Relaxed structures: Si0.625Ge0.375/Si0.875Ge0.03125Sn0.09375 on Ge0.96875Sn0.03125(001)

Each layer is strained to the substrate's lattice, and an alloy is one quasirandom cell.

A superlattice of the two layers (Ge18Si75Sn3), relaxed in r2SCAN:
96
Lattice="8.0299 0 0 0 8.0299 0 0 0 32.4219" pbc="T T T"
Si 0.02 4.011 0.627
Ge 3.993 4.01 0.625
Ge 4.02 8.028 0.646
Si 8.026 8.028 0.631
Si 1.974 0 1.983
Si 6.057 0.018 1.986
Si 1.976 4.01 1.995
Ge 6.054 3.991 1.993
Si 1.989 1.997 3.317
Si 6.04 1.977 3.344
Si 1.991 6.027 3.307
Ge 6.039 6.048 3.359
Si 4.011 1.994 4.616
Si 3.973 6.03 4.639
Si 0.004 1.996 4.683
Si 0.043 6.028 4.696
Ge 4.004 0.001 6.009
Si 0.031 4.015 5.993
Ge 3.982 4.008 5.977
Si 0.01 8.025 6.022
Si 1.981 0.024 7.36
Si 1.98 3.989 7.358
Ge 6.05 4.047 7.353
Si 6.048 7.998 7.356
Si 1.99 2.002 8.68
Ge 6.041 1.98 8.71
Ge 2.018 6.028 8.704
Si 6.013 6.05 8.734
Ge 0.044 1.998 10.118
Ge 3.975 2 10.051
Si 4.031 6.032 10.061
Ge 8.012 6.035 10.126
Ge 3.983 4.04 11.437
Si 0.012 0.006 11.51
Si 0.032 4.013 11.467
Ge 4.004 8.008 11.466
Si 6.038 0.031 12.81
Si 1.982 4.027 12.832
Ge 6.049 3.986 12.799
Si 1.991 8.023 12.848
Si 2.004 2.012 14.154
Si 6.023 1.987 14.17
Si 1.999 6.022 14.173
Ge 6.03 6.047 14.163
Si 4.015 2.034 15.478
Si 8.028 2.001 15.488
Si 0.017 6.034 15.514
Si 3.997 6 15.494
Ge 4.019 0.002 16.832
Si 8.024 0.004 16.837
Si 4.017 4.018 16.833
Si 8.027 4.016 16.794
Si 1.981 -0.001 18.15
Si 1.978 4.023 18.124
Si 6.051 4.019 18.145
Si 6.047 0.003 18.206
Si 1.985 2.01 19.419
Si 6.046 2.037 19.505
Si 1.983 6.029 19.461
Si 6.045 6 19.51
Si 3.965 2.106 20.716
Si 0.055 2.005 20.823
Si 3.989 5.934 20.756
Si 0.026 6.041 20.862
Si 0.137 4.005 22.117
Si 3.865 4 22.105
Si 0.035 0.032 22.227
Sn 3.997 0.025 22.225
Sn 6.018 3.906 23.487
Si 6.153 0.128 23.615
Si 1.995 4.01 23.592
Si 1.893 0.001 23.713
Si 1.983 2.025 24.992
Si 1.977 5.999 25.001
Si 6.053 1.931 25.093
Sn 6.047 6.104 25.091
Si 3.993 2.006 26.337
Si 0.028 2.014 26.4
Si 3.874 6.007 26.43
Si 0.14 6.004 26.496
Si 3.989 3.99 27.713
Si 0.049 0.012 27.751
Ge 3.962 0.013 27.751
Si 0.027 3.991 27.763
Si 6.017 4.011 29.038
Si 6.05 8.025 29.05
Si 1.977 0.022 29.133
Si 2.014 3.983 29.089
Si 2.002 2.007 30.434
Si 6.029 2.006 30.375
Si 2.002 6.014 30.395
Si 6.029 6.015 30.375
Si 4.022 2 31.696
Si 8.025 2.01 31.733
Si 4.018 6.023 31.689
Si 8.029 6.013 31.726
